Relaxed point defects in CaBi2B2O7 (Pnma)

Each is one defect in a periodic cell, named by the atoms that it adds and removes. Nearby atoms may have rearranged, and its site needn't be the most stable one. Unless it was free, the lattice is the bulk crystal's, which may come from another functional.

One O vacancy (B16Bi16Ca8O55, charge -1, atomic moments summing to 0.7 μB), loosely relaxed in HSE06:
95
Lattice="-8.8565 0 5.4431 -8.8565 0 -5.4431 0 -12.4531 0" pbc="T T T"
O -8.168 -11.07 -3.916
O -8.178 -7.608 -3.921
O -9.8 -4.721 -3.938
O -9.801 -1.507 -3.937
Ca -11.855 -9.343 -2.957
Bi -11.796 -5.115 -3.044
Bi -11.798 -1.112 -3.048
O -7.697 -4.662 -2.888
O -7.697 -1.563 -2.887
B -9.05 -4.733 -2.765
B -9.051 -1.494 -2.764
B -8.739 -10.958 -2.699
B -8.744 -7.721 -2.701
O -10.113 -10.941 -2.527
Bi -5.819 -10.879 -2.509
Bi -5.822 -7.806 -2.516
O -10.118 -7.74 -2.527
O -12.103 -3.113 -2.515
Ca -5.923 -3.111 -2.454
O -9.738 -4.87 -1.606
O -9.739 -1.357 -1.604
O -7.996 -10.911 -1.533
O -7.998 -7.769 -1.537
O -12.362 -10.954 -1.179
O -3.427 -10.917 -1.237
O -3.423 -7.767 -1.234
O -12.363 -7.728 -1.183
O -14.162 -4.886 -1.091
O -14.162 -1.343 -1.091
O -5.302 -4.791 -1.038
O -5.302 -1.437 -1.037
Bi -10.307 -11.343 -0.381
Bi -10.306 -7.331 -0.378
Bi -1.483 -11.383 -0.321
O -5.577 -10.856 -0.257
O -5.578 -7.826 -0.259
Bi -1.474 -7.301 -0.322
Ca -1.488 -3.113 -0.254
O -14.48 -10.88 -0.161
O -14.477 -7.801 -0.158
Ca -10.376 -3.119 -0.23
B -4.226 -10.944 -0.096
B -4.227 -7.739 -0.097
O -16.527 -3.116 -0.131
O -7.697 -3.114 -0.145
B -13.118 -10.916 -0.012
O -1.115 -9.342 -0.01
B -13.116 -7.764 -0.013
B -13.476 -4.759 0.07
B -4.599 -4.715 0.11
B -13.476 -1.469 0.07
B -4.598 -1.514 0.111
Ca -16.365 -9.337 0.158
O -10.026 -9.34 0.218
Ca -7.358 -9.339 0.22
O -12.119 -4.744 0.202
O -3.242 -4.682 0.23
O -12.119 -1.488 0.203
O -3.24 -1.547 0.232
Bi -7.297 -5.131 0.287
Bi -7.29 -1.1 0.284
Bi -16.211 -5.135 0.422
Bi -16.213 -1.102 0.425
O -3.576 -11.096 1.091
O -3.579 -7.584 1.091
O -12.476 -10.967 1.172
O -12.469 -7.71 1.169
O -14.22 -4.702 1.245
O -14.22 -1.522 1.244
O -5.344 -4.737 1.29
O -5.343 -1.494 1.291
O -9.825 -4.735 1.478
O -9.825 -1.497 1.48
O -7.925 -11.101 1.607
O -7.922 -7.581 1.608
Bi -11.799 -5.127 2.389
Bi -11.808 -1.096 2.396
Ca -11.501 -9.34 2.474
O -7.698 -4.71 2.488
O -7.696 -1.517 2.487
O -5.543 -9.339 2.627
B -9.051 -4.745 2.634
B -9.049 -1.484 2.635
B -8.623 -11.041 2.764
B -8.621 -7.64 2.765
O -9.977 -11.043 2.897
O -9.976 -7.639 2.896
O -12.133 -3.114 2.86
Ca -6.009 -3.115 3.019
Bi -5.875 -11.356 3.091
Bi -5.881 -7.325 3.095
O -9.728 -4.845 3.81
O -9.725 -1.381 3.81
O -7.887 -11.007 3.944
O -7.887 -7.672 3.945

One O vacancy (B16Bi16Ca8O55, charge -2), loosely relaxed in HSE06:
95
Lattice="-8.8565 0 5.4431 -8.8565 0 -5.4431 0 -12.4531 0" pbc="T T T"
O -8.228 -11.135 -3.918
O -8.231 -7.544 -3.921
O -9.79 -4.702 -3.945
O -9.791 -1.53 -3.946
Ca -11.878 -9.341 -2.986
Bi -11.784 -5.119 -3.046
Bi -11.781 -1.104 -3.035
O -7.696 -4.634 -2.88
O -7.697 -1.594 -2.882
B -9.049 -4.699 -2.767
B -9.05 -1.53 -2.767
B -8.824 -11.03 -2.709
B -8.826 -7.65 -2.712
O -10.212 -10.997 -2.612
Bi -5.729 -10.784 -2.592
Bi -5.722 -7.899 -2.592
O -10.214 -7.681 -2.612
O -12.133 -3.114 -2.542
Ca -5.914 -3.114 -2.45
O -9.746 -4.823 -1.613
O -9.746 -1.405 -1.614
O -8.194 -11.014 -1.479
O -8.196 -7.664 -1.482
O -12.423 -10.973 -1.244
O -3.372 -10.934 -1.182
O -3.373 -7.753 -1.176
O -12.425 -7.71 -1.245
O -14.156 -4.871 -1.078
O -14.159 -1.358 -1.078
O -5.296 -4.786 -1.034
O -5.294 -1.443 -1.033
Bi -10.28 -11.361 -0.425
Bi -10.285 -7.324 -0.418
Bi -1.43 -11.382 -0.294
O -5.581 -10.819 -0.339
O -5.584 -7.862 -0.338
Bi -1.433 -7.296 -0.303
Ca -1.487 -3.117 -0.267
Ca -10.367 -3.111 -0.208
B -4.243 -10.953 -0.096
O -14.453 -10.882 -0.077
O -14.453 -7.8 -0.075
B -4.246 -7.728 -0.092
O -16.525 -3.114 -0.126
O -7.681 -3.115 -0.13
B -13.079 -10.941 -0.025
B -13.08 -7.739 -0.025
Ca -7.404 -9.341 0.115
O -1.126 -9.34 0.069
B -13.471 -4.737 0.08
B -4.591 -4.715 0.113
B -13.472 -1.49 0.08
B -4.589 -1.514 0.114
Ca -16.375 -9.342 0.232
O -10.038 -9.341 0.166
O -12.116 -4.707 0.214
O -3.235 -4.677 0.23
O -3.234 -1.552 0.231
O -12.117 -1.522 0.214
Bi -7.279 -5.137 0.277
Bi -7.288 -1.085 0.27
Bi -16.205 -5.139 0.44
Bi -16.206 -1.091 0.445
O -3.69 -11.133 1.132
O -12.335 -11.029 1.098
O -12.335 -7.649 1.097
O -3.7 -7.546 1.138
O -14.21 -4.691 1.258
O -5.338 -4.743 1.291
O -14.212 -1.534 1.258
O -5.337 -1.486 1.292
O -9.822 -4.753 1.482
O -9.82 -1.478 1.486
O -7.917 -11.069 1.617
O -7.913 -7.612 1.616
Bi -11.812 -5.149 2.393
Bi -11.809 -1.088 2.379
Ca -11.519 -9.336 2.462
O -7.692 -4.711 2.481
O -7.69 -1.516 2.482
B -9.042 -4.759 2.635
B -9.04 -1.469 2.638
O -5.524 -9.341 2.656
B -8.597 -11.005 2.783
B -8.594 -7.676 2.783
O -9.953 -11.011 2.933
O -9.95 -7.67 2.931
O -12.099 -3.112 2.87
Ca -5.996 -3.117 3.016
Bi -5.831 -11.342 3.138
Bi -5.831 -7.338 3.137
O -9.711 -4.859 3.815
O -9.71 -1.367 3.817
O -7.864 -10.973 3.966
O -7.863 -7.708 3.967

In in place of one Ca atom (B16Bi16Ca7InO56, charge +1), loosely relaxed in r2SCAN+rVV10:
96
Lattice="-8.8565 0 5.4431 -8.8565 0 -5.4431 0 -12.4531 0" pbc="T T T"
O -9.766 -4.744 -3.962
O -9.766 -1.487 -3.963
O -7.974 -10.914 -3.881
O -7.973 -7.772 -3.881
Bi -11.782 -5.131 -3.058
Bi -11.779 -1.1 -3.06
Ca -11.812 -9.341 -2.962
O -7.646 -4.771 -2.924
O -7.646 -1.459 -2.924
O -5.5 -9.344 -2.776
B -9.011 -4.785 -2.785
B -9.011 -1.446 -2.786
B -8.681 -10.892 -2.693
B -8.681 -7.793 -2.693
O -10.044 -10.918 -2.571
O -10.044 -7.767 -2.572
O -12.125 -3.115 -2.542
Ca -5.935 -3.115 -2.473
Bi -5.894 -11.36 -2.378
Bi -5.894 -7.328 -2.375
O -9.696 -4.896 -1.613
O -9.695 -1.336 -1.614
O -7.932 -10.943 -1.525
O -7.932 -7.742 -1.525
O -3.52 -10.98 -1.227
O -12.426 -10.941 -1.232
O -12.425 -7.746 -1.231
O -3.519 -7.705 -1.227
O -14.123 -4.912 -1.111
O -5.27 -4.876 -1.118
O -5.271 -1.354 -1.117
O -14.123 -1.32 -1.11
Bi -10.397 -11.364 -0.372
Bi -10.396 -7.321 -0.371
Bi -1.524 -11.396 -0.321
Bi -1.526 -7.292 -0.324
Ca -10.335 -3.117 -0.257
Ca -1.496 -3.116 -0.265
O -5.633 -10.991 -0.166
O -14.552 -10.795 -0.202
O -14.552 -7.89 -0.202
O -5.632 -7.694 -0.167
O -16.523 -3.114 -0.19
O -7.683 -3.114 -0.186
B -4.27 -11 -0.044
B -13.181 -10.91 -0.048
B -13.18 -7.776 -0.047
B -4.269 -7.684 -0.045
B -4.58 -4.759 0.05
O -10.041 -9.344 0.136
O -1.071 -9.344 0.106
B -13.429 -4.774 0.054
B -13.429 -1.458 0.054
B -4.581 -1.471 0.05
In -16.319 -9.342 0.181
Ca -7.348 -9.34 0.223
O -12.066 -4.739 0.184
O -3.216 -4.735 0.182
O -12.066 -1.494 0.184
O -3.217 -1.495 0.182
Bi -16.186 -5.126 0.309
Bi -7.343 -5.136 0.326
Bi -16.188 -1.104 0.31
Bi -7.341 -1.097 0.327
O -12.508 -11.078 1.115
O -3.565 -11.099 1.115
O -12.509 -7.608 1.117
O -3.565 -7.586 1.115
O -14.184 -4.731 1.232
O -5.331 -4.733 1.23
O -14.184 -1.5 1.232
O -5.331 -1.496 1.232
O -9.753 -4.74 1.492
O -9.753 -1.49 1.491
O -7.985 -11.061 1.661
O -7.985 -7.624 1.661
Bi -11.763 -5.14 2.385
Bi -11.763 -1.089 2.388
Ca -11.81 -9.342 2.483
O -5.558 -9.345 2.469
O -7.635 -4.748 2.536
O -7.635 -1.482 2.535
B -8.999 -4.78 2.67
B -8.998 -1.451 2.669
B -8.7 -10.918 2.807
B -8.7 -7.768 2.807
O -10.056 -10.939 2.927
O -10.056 -7.747 2.927
O -12.081 -3.114 2.903
Bi -5.938 -11.343 3.02
Bi -5.938 -7.343 3.017
Ca -5.917 -3.116 2.975
O -9.682 -4.906 3.843
O -9.681 -1.327 3.841
O -7.932 -10.841 3.996
O -7.932 -7.846 3.996

In in place of one Ca atom (B16Bi16Ca7InO56, charge +1), loosely relaxed in HSE06:
96
Lattice="-8.8565 0 5.4431 -8.8565 0 -5.4431 0 -12.4531 0" pbc="T T T"
O -9.816 -4.737 -3.976
O -9.816 -1.497 -3.975
O -7.924 -10.893 -3.865
O -7.924 -7.79 -3.866
Bi -11.799 -5.108 -3.072
Bi -11.804 -1.119 -3.075
Ca -11.77 -9.342 -2.984
O -7.704 -4.747 -2.936
O -7.704 -1.485 -2.936
O -5.464 -9.344 -2.766
B -9.063 -4.772 -2.804
B -9.063 -1.46 -2.803
B -8.63 -10.878 -2.682
B -8.629 -7.806 -2.683
O -9.987 -10.901 -2.561
O -9.987 -7.782 -2.562
O -12.147 -3.118 -2.556
Ca -5.98 -3.113 -2.453
Bi -5.86 -11.351 -2.363
Bi -5.862 -7.343 -2.359
O -9.75 -4.886 -1.64
O -9.749 -1.347 -1.639
O -7.879 -10.934 -1.52
O -7.879 -7.749 -1.521
O -3.476 -10.976 -1.238
O -12.379 -10.935 -1.246
O -12.379 -7.749 -1.246
O -3.476 -7.704 -1.239
O -14.177 -4.896 -1.086
O -5.329 -4.867 -1.091
O -5.329 -1.364 -1.091
O -14.176 -1.336 -1.085
Bi -10.377 -11.345 -0.395
Bi -10.377 -7.337 -0.392
Bi -1.499 -11.37 -0.335
Bi -1.503 -7.327 -0.343
Ca -10.384 -3.119 -0.279
Ca -1.545 -3.114 -0.29
O -5.58 -10.962 -0.179
O -14.493 -10.779 -0.207
O -14.493 -7.905 -0.206
O -5.579 -7.72 -0.179
O -16.54 -3.116 -0.179
O -7.702 -3.117 -0.175
B -4.223 -10.988 -0.06
B -13.128 -10.899 -0.064
B -13.127 -7.786 -0.064
B -4.222 -7.695 -0.06
O -10.013 -9.342 0.115
O -1.065 -9.341 0.11
B -13.48 -4.759 0.071
B -4.634 -4.749 0.067
B -13.479 -1.473 0.072
B -4.635 -1.482 0.068
In -16.268 -9.343 0.193
Ca -7.317 -9.341 0.241
O -12.124 -4.712 0.196
O -3.277 -4.712 0.194
O -12.123 -1.52 0.197
O -3.278 -1.52 0.194
Bi -16.208 -5.108 0.326
Bi -7.377 -5.12 0.346
Bi -16.209 -1.121 0.325
Bi -7.366 -1.114 0.345
O -12.441 -11.061 1.086
O -3.517 -11.085 1.092
O -12.442 -7.624 1.087
O -3.516 -7.597 1.092
O -14.233 -4.725 1.244
O -5.383 -4.731 1.243
O -14.233 -1.507 1.244
O -5.382 -1.501 1.244
O -9.801 -4.738 1.477
O -9.8 -1.494 1.475
O -7.923 -11.042 1.692
O -7.922 -7.643 1.693
Bi -11.781 -5.113 2.365
Bi -11.788 -1.116 2.375
Ca -11.764 -9.341 2.472
O -5.527 -9.343 2.489
O -7.693 -4.724 2.524
O -7.693 -1.507 2.523
B -9.05 -4.768 2.651
B -9.05 -1.464 2.651
B -8.645 -10.9 2.828
B -8.645 -7.784 2.829
O -9.995 -10.912 2.942
O -9.996 -7.771 2.942
O -12.102 -3.117 2.894
Bi -5.912 -11.322 3.045
Bi -5.911 -7.367 3.045
Ca -5.963 -3.113 2.995
O -9.739 -4.894 3.814
O -9.739 -1.339 3.813
O -7.882 -10.829 4.013
O -7.882 -7.854 4.014

In in place of one Ca atom (B16Bi16Ca7InO56, charge -1), loosely relaxed in HSE06:
96
Lattice="-8.8565 0 5.4431 -8.8565 0 -5.4431 0 -12.4531 0" pbc="T T T"
O -9.803 -4.73 -3.957
O -9.802 -1.498 -3.958
O -7.966 -11.304 -3.759
O -7.965 -7.375 -3.757
Bi -11.783 -5.12 -3.052
Bi -11.782 -1.103 -3.05
Ca -11.684 -9.342 -3.031
O -7.69 -4.652 -2.915
O -7.691 -1.573 -2.915
O -5.465 -9.334 -2.767
B -9.04 -4.73 -2.789
B -9.041 -1.496 -2.788
B -8.648 -11.045 -2.623
B -8.647 -7.635 -2.621
O -10 -10.943 -2.507
O -9.999 -7.738 -2.506
O -12.082 -3.11 -2.542
Ca -5.953 -3.113 -2.456
Bi -5.908 -11.346 -2.347
Bi -5.913 -7.334 -2.346
O -9.729 -4.866 -1.63
O -9.73 -1.361 -1.628
O -7.892 -10.926 -1.458
O -7.892 -7.753 -1.455
O -3.488 -11.038 -1.194
O -12.302 -10.924 -1.235
O -12.301 -7.755 -1.236
O -3.489 -7.642 -1.196
O -5.288 -4.862 -1.092
O -14.187 -4.818 -1.115
O -14.19 -1.407 -1.117
O -5.289 -1.365 -1.092
Bi -10.307 -11.329 -0.315
Bi -1.483 -11.342 -0.336
Bi -10.309 -7.348 -0.32
Bi -1.482 -7.332 -0.335
Ca -10.421 -3.114 -0.294
Ca -1.508 -3.116 -0.25
O -14.389 -11.173 -0.181
O -5.601 -10.951 -0.165
O -5.6 -7.728 -0.166
O -14.387 -7.506 -0.18
O -16.607 -3.109 -0.159
O -7.698 -3.112 -0.183
B -13.039 -11.044 -0.064
B -13.037 -7.635 -0.065
B -4.247 -11.027 -0.023
B -4.245 -7.653 -0.023
B -13.498 -4.731 0.047
B -13.499 -1.495 0.045
B -4.621 -4.736 0.08
B -4.622 -1.491 0.081
In -16.205 -9.34 0.241
O -9.982 -9.336 0.181
O -1.499 -9.339 0.245
O -12.14 -4.717 0.168
O -3.266 -4.684 0.225
O -12.141 -1.51 0.166
O -3.266 -1.543 0.227
Ca -7.323 -9.343 0.346
Bi -7.378 -5.111 0.335
Bi -7.378 -1.113 0.333
Bi -16.235 -5.122 0.352
Bi -16.231 -1.103 0.356
O -12.342 -11.095 1.101
O -12.341 -7.586 1.102
O -3.585 -11.148 1.151
O -3.584 -7.534 1.152
O -14.236 -4.71 1.227
O -5.392 -4.715 1.24
O -14.235 -1.517 1.227
O -5.391 -1.51 1.241
O -9.84 -4.725 1.438
O -9.84 -1.503 1.44
O -8.09 -11.165 1.54
O -8.092 -7.514 1.537
Bi -11.823 -5.114 2.353
Bi -11.824 -1.106 2.353
Ca -11.774 -9.344 2.514
O -7.738 -4.645 2.478
O -7.738 -1.58 2.478
O -5.775 -9.341 2.622
B -9.092 -4.71 2.613
B -9.091 -1.516 2.614
B -8.691 -11.133 2.75
B -8.69 -7.546 2.748
O -12.184 -3.11 2.834
O -10.029 -10.915 2.967
O -10.028 -7.765 2.966
Ca -6.003 -3.114 2.972
Bi -5.878 -11.391 3.098
Bi -5.883 -7.284 3.099
O -9.792 -4.825 3.768
O -9.791 -1.402 3.769
O -7.92 -11.361 3.876
O -7.922 -7.319 3.876

Si in place of one B atom (B15Bi16Ca8O56Si, charge +1), relaxed in HSE06:
96
Lattice="-8.8565 0 5.4431 -8.8565 0 -5.4431 0 -12.4531 0" pbc="T T T"
O -8.107 -11.132 -4.242
O -9.888 -4.775 -3.951
O -9.902 -1.577 -3.903
O -7.834 -7.587 -3.782
Bi -11.855 -5.183 -3.058
Bi -11.96 -1.175 -3.088
Ca -11.616 -9.366 -2.935
O -5.345 -9.289 -2.875
O -7.794 -4.585 -2.902
B -9.143 -4.717 -2.773
Si -8.478 -11.457 -2.737
B -9.348 -1.332 -2.675
B -8.533 -7.723 -2.625
O -12.332 -3.183 -2.617
O -8.118 -0.675 -2.615
O -9.886 -7.822 -2.509
O -10.015 -11.175 -2.367
Bi -5.813 -7.316 -2.361
Ca -5.971 -3.173 -2.424
Bi -5.481 -11.284 -2.301
O -7.53 -10.787 -1.628
O -9.839 -4.862 -1.619
O -10.093 -1.485 -1.574
O -7.796 -7.683 -1.445
O -12.232 -7.713 -1.271
O -3.37 -7.664 -1.266
O -12.326 -10.96 -1.201
O -3.379 -10.874 -1.241
O -5.372 -4.915 -1.09
O -5.414 -1.363 -1.103
O -14.3 -4.888 -1.043
O -14.307 -1.446 -1.003
Bi -1.297 -11.301 -0.384
Bi -10.254 -7.354 -0.351
Bi -1.409 -7.289 -0.361
Bi -10.434 -11.386 -0.172
O -14.46 -10.942 -0.231
O -14.341 -7.762 -0.234
O -5.458 -7.78 -0.199
Ca -10.542 -3.18 -0.199
Ca -1.589 -3.173 -0.218
O -7.706 -3.097 -0.217
B -13.116 -10.963 -0.059
O -5.4 -10.965 -0.097
B -12.989 -7.691 -0.102
B -4.106 -7.722 -0.08
O -16.703 -3.129 -0.096
B -4.041 -10.949 -0.01
O -1.015 -9.296 0.049
B -4.695 -1.504 0.04
Bi -16.293 -1.1 0.045
B -13.58 -4.777 0.104
B -4.687 -4.817 0.077
O -3.344 -1.563 0.145
O -10.015 -9.374 0.173
Ca -16.127 -9.283 0.201
Ca -7.188 -9.334 0.23
O -3.333 -4.773 0.212
O -12.227 -4.739 0.215
B -13.66 -1.54 0.214
Bi -7.443 -5.119 0.32
Bi -7.401 -1.106 0.338
Bi -16.297 -5.129 0.385
O -12.317 -1.595 0.364
O -12.441 -11.061 1.124
O -3.29 -11.088 1.098
O -3.398 -7.649 1.075
O -12.297 -7.544 1.058
O -5.453 -4.809 1.24
O -5.426 -1.52 1.232
O -14.316 -4.754 1.286
O -14.51 -1.516 1.316
O -7.884 -11.114 1.526
O -9.884 -4.767 1.468
O -9.863 -1.587 1.514
O -7.873 -7.583 1.603
Ca -11.63 -9.264 2.431
Bi -11.841 -5.185 2.385
O -5.515 -9.331 2.525
O -7.772 -4.675 2.489
Bi -11.798 -1.191 2.5
B -9.122 -4.752 2.636
O -7.73 -1.532 2.552
B -8.604 -10.991 2.668
B -9.087 -1.546 2.668
O -9.958 -10.973 2.783
B -8.568 -7.666 2.765
O -9.922 -7.695 2.893
O -12.225 -3.172 2.923
Ca -5.981 -3.197 2.941
Bi -5.864 -11.304 3.013
Bi -5.838 -7.313 3.047
O -9.807 -4.871 3.8
O -9.766 -1.441 3.84
O -7.87 -10.95 3.853
O -7.814 -7.662 3.939

Si in place of one B atom (B15Bi16Ca8O56Si, atomic moments summing to 0.8 μB), loosely relaxed in HSE06:
96
Lattice="-8.8565 0 5.4431 -8.8565 0 -5.4431 0 -12.4531 0" pbc="T T T"
O -8.276 -11.13 -4.243
O -9.839 -4.753 -4.028
O -9.877 -1.586 -3.863
O -7.89 -7.613 -3.742
Bi -11.798 -5.208 -3.077
O -7.738 -4.438 -3.042
Bi -12.037 -1.205 -3.026
Ca -11.734 -9.409 -2.893
B -9.076 -4.643 -2.867
O -5.338 -9.273 -2.85
Si -8.564 -11.374 -2.696
O -12.298 -3.242 -2.714
B -8.596 -7.736 -2.59
Ca -5.847 -3.16 -2.552
B -9.399 -1.28 -2.629
O -9.95 -7.853 -2.484
Bi -5.871 -7.319 -2.36
O -8.219 -0.552 -2.432
Bi -5.529 -11.283 -2.317
O -10.09 -11.078 -2.293
O -7.561 -10.618 -1.699
O -9.74 -4.817 -1.697
O -10.201 -1.442 -1.555
O -7.867 -7.662 -1.407
O -3.467 -10.879 -1.255
O -12.297 -7.751 -1.244
O -3.425 -7.652 -1.244
O -13.811 -1.442 -1.201
O -5.403 -1.403 -1.157
O -12.417 -10.998 -1.145
O -14.129 -5.001 -1.097
O -5.367 -4.875 -1.112
Bi -1.356 -11.309 -0.358
O -16.301 -3.176 -0.444
Bi -10.316 -7.389 -0.332
Bi -1.458 -7.276 -0.348
O -14.41 -7.795 -0.217
O -5.517 -7.789 -0.185
Ca -10.383 -3.18 -0.166
O -7.796 -3.104 -0.164
Ca -1.636 -3.143 -0.214
Bi -10.507 -11.417 -0.13
O -5.47 -11.017 -0.093
O -14.549 -10.906 -0.147
B -13.06 -7.705 -0.079
B -4.163 -7.733 -0.062
B -13.201 -10.965 -0.003
B -4.109 -10.969 -0.017
O -1.084 -9.285 0.022
B -4.655 -1.53 -0.023
B -13.455 -4.829 0.066
B -4.669 -4.82 0.054
B -13.407 -1.522 0.091
O -3.309 -1.546 0.062
Bi -16.285 -1.131 0.148
O -10.138 -9.382 0.242
Ca -16.237 -9.275 0.204
O -3.311 -4.832 0.172
O -12.105 -4.734 0.212
Ca -7.208 -9.379 0.271
Bi -16.201 -5.125 0.269
Bi -7.408 -5.121 0.332
Bi -7.351 -1.1 0.332
O -12.08 -1.562 0.425
O -3.331 -11.078 1.077
O -3.467 -7.687 1.1
O -12.374 -7.522 1.081
O -14.316 -1.529 1.142
O -12.523 -11.069 1.176
O -14.216 -4.794 1.233
O -5.424 -4.813 1.22
O -5.375 -1.574 1.176
O -8.006 -11.152 1.514
O -9.813 -4.796 1.495
O -7.934 -7.641 1.614
O -9.786 -1.601 1.603
Bi -11.779 -5.188 2.385
Ca -11.684 -9.253 2.45
O -7.705 -4.747 2.51
O -7.622 -1.554 2.504
Bi -11.724 -1.175 2.535
B -8.725 -10.961 2.644
O -5.59 -9.423 2.585
B -9.055 -4.775 2.666
B -8.964 -1.557 2.72
O -10.077 -11.009 2.763
B -8.621 -7.668 2.779
O -9.98 -7.664 2.905
O -12.15 -3.178 2.938
Bi -5.869 -7.378 3.048
Ca -5.949 -3.208 3.02
Bi -6.021 -11.42 3.158
O -8.007 -10.795 3.83
O -9.745 -4.85 3.83
O -9.579 -1.448 3.926
O -7.87 -7.643 3.952

Si in place of one B atom (B31Bi32Ca16O112Si, charge +1), relaxed in r2SCAN+rVV10:
192
Lattice="8.8565 0 10.8862 -8.8565 0 10.8862 8.8565 -12.4531 0" pbc="T T T"
O 5.281 -7.597 1.137
O 3.513 -4.733 1.258
Ca 5.988 -9.39 2.475
Si 9.191 -11.445 2.662
B -0.385 -1.358 2.745
O 0.821 -0.64 2.819
O 7.713 -7.81 2.911
O 7.625 -11.232 2.998
Bi 2.987 -7.324 3.04
Ca 3.002 -3.125 2.983
O 10.092 -10.712 3.774
O -1.125 -1.505 3.857
O 5.319 -10.967 4.233
O 5.376 -7.737 4.187
O 3.586 -4.896 4.323
O 3.578 -1.341 4.342
Bi 7.397 -7.362 5.105
Bi 7.244 -11.423 5.237
O 3.264 -7.738 5.241
O 1.19 -3.064 5.237
Ca -1.541 -3.172 5.27
B 4.542 -10.974 5.393
B 4.625 -7.7 5.369
B 4.27 -4.761 5.496
B 4.272 -1.467 5.509
O 7.685 -9.396 5.593
O 5.629 -4.719 5.627
O 5.633 -1.512 5.636
Ca 10.422 -9.35 5.677
O -3.235 -1.511 5.69
Bi 1.494 -5.096 5.755
Bi 1.524 -1.055 5.813
O 5.313 -7.565 6.536
O 5.233 -11.09 6.571
O 3.507 -4.723 6.668
O 3.524 -1.478 6.694
O -0.927 -4.765 6.943
O 7.944 -4.762 6.93
O 9.718 -11.115 7.027
O 9.736 -7.591 7.041
O -0.931 -1.52 6.966
O 0.851 -7.531 7.05
Bi 5.93 -5.143 7.828
Bi 5.926 -1.093 7.833
O 3.264 -9.294 7.943
Ca 5.948 -9.308 7.913
Bi -2.927 -1.135 7.89
O 12.149 -9.333 7.994
O 1.195 -4.691 7.962
O 1.193 -1.503 8.001
B -0.163 -4.758 8.116
B 8.691 -4.782 8.114
B -0.169 -1.483 8.137
B 9.031 -10.982 8.193
B 0.171 -7.656 8.225
B 9.046 -7.708 8.208
O 7.665 -10.959 8.322
O 7.685 -7.749 8.332
O 5.611 -3.117 8.34
Bi 2.987 -11.307 8.428
O -1.189 -7.706 8.371
O -3.276 -3.147 8.38
Ca 2.928 -3.12 8.417
Bi 11.809 -11.345 8.524
Bi 2.94 -7.267 8.475
Bi 11.799 -7.314 8.507
O 0.973 -10.942 9.283
O -0.841 -4.879 9.291
O 7.992 -4.907 9.278
O -0.859 -1.364 9.31
O 8.053 -1.329 9.323
O 9.77 -10.936 9.381
O 0.939 -7.671 9.395
O 9.787 -7.717 9.396
O 5.385 -10.943 9.648
O 14.162 -10.948 9.648
O 5.379 -7.693 9.611
O 3.562 -4.895 9.759
O -5.36 -1.369 9.825
O 3.56 -1.339 9.762
Bi 16.208 -11.352 10.547
Bi 7.399 -11.333 10.543
Bi 7.39 -7.291 10.53
O 3.254 -10.941 10.633
Bi -1.505 -7.303 10.58
Ca 7.333 -3.134 10.637
O 12.066 -10.956 10.725
O 3.27 -7.716 10.667
O 12.095 -7.746 10.709
Ca -1.541 -3.138 10.654
O 1.169 -3.127 10.707
O 9.986 -3.109 10.672
B 4.611 -10.976 10.812
B 13.433 -10.983 10.841
B 4.631 -7.669 10.792
B 13.453 -7.698 10.849
B 4.248 -4.784 10.932
B 4.26 -1.482 10.92
Bi -7.4 -1.04 10.892
Ca 1.537 -9.309 11.047
B -4.591 -4.78 10.965
B -4.711 -1.496 11.041
O 5.617 -1.537 11.044
O -1.229 -9.328 11.053
O 7.709 -9.321 11.072
O -3.229 -4.769 11.094
O 5.61 -4.743 11.059
Ca 10.362 -9.319 11.151
Bi 1.484 -5.151 11.215
Bi 10.349 -5.11 11.231
O -3.355 -1.581 11.167
Bi 1.501 -1.11 11.197
O 0.709 -11.154 12.035
O 5.269 -11.098 12.001
O 14.127 -11.116 12.003
O 5.333 -7.532 11.954
O 3.495 -4.778 12.111
O 3.513 -1.506 12.11
O -5.538 -1.475 12.166
O 7.917 -4.753 12.363
O -0.922 -4.748 12.383
O 7.938 -1.614 12.399
O -0.923 -1.516 12.364
O 9.715 -11.116 12.482
O 0.921 -7.631 12.519
O 9.745 -7.506 12.489
Ca 6.017 -9.281 13.318
Bi -2.919 -5.154 13.309
Bi 5.915 -5.184 13.252
Bi 5.802 -1.177 13.284
Bi -2.878 -1.116 13.328
O 12.097 -9.351 13.423
O 3.479 -9.288 13.411
O 1.196 -4.74 13.425
O 10.023 -4.529 13.393
O 1.203 -1.526 13.407
B 8.668 -4.685 13.542
B -0.153 -1.5 13.539
B 9.013 -10.992 13.641
B -0.163 -4.778 13.559
B 0.22 -7.735 13.683
B 9.061 -7.632 13.66
O 5.441 -3.187 13.748
O 7.656 -10.965 13.774
O 7.701 -7.685 13.79
O -3.284 -3.127 13.806
Bi 11.767 -11.362 13.92
Bi 2.966 -7.305 13.94
Ca 2.926 -3.156 13.86
Bi 3.311 -11.29 13.993
O -0.855 -4.904 14.727
O 8.003 -4.851 14.717
O -0.849 -1.387 14.708
O 9.756 -10.958 14.829
O 9.815 -7.655 14.837
O 0.954 -7.676 14.872
O 5.394 -10.911 15.129
O 5.403 -7.685 15.09
O 3.598 -1.369 15.231
O 3.547 -4.915 15.253
Bi 7.478 -11.325 16.028
Bi 7.395 -7.277 15.997
O 12.045 -10.948 16.145
O 3.285 -7.761 16.133
Ca -1.478 -3.136 16.107
O 3.329 -10.971 16.22
O 1.153 -3.133 16.183
B 4.689 -10.973 16.346
B 4.643 -7.695 16.266
B 4.249 -4.797 16.415
B 4.265 -1.491 16.414
O 7.766 -9.301 16.471
O 5.61 -4.753 16.542
Ca 10.358 -9.296 16.566
Bi 1.491 -5.168 16.665
Bi 1.51 -1.115 16.669
O 5.326 -7.573 17.44
O 5.412 -11.111 17.478
O 3.505 -4.783 17.599
O 3.497 -1.529 17.582
O 9.628 -11.128 17.827
O -0.902 -1.506 17.851
Bi 5.926 -5.182 18.743
Ca 5.943 -9.316 18.842
O 1.194 -4.741 18.879
O 1.218 -1.487 18.91
B 9.017 -10.983 19.036
B -0.148 -1.464 19.022
O 7.663 -10.932 19.235
Ca 2.936 -3.166 19.287
O 5.35 -7.681 20.553
O 3.575 -4.896 20.682
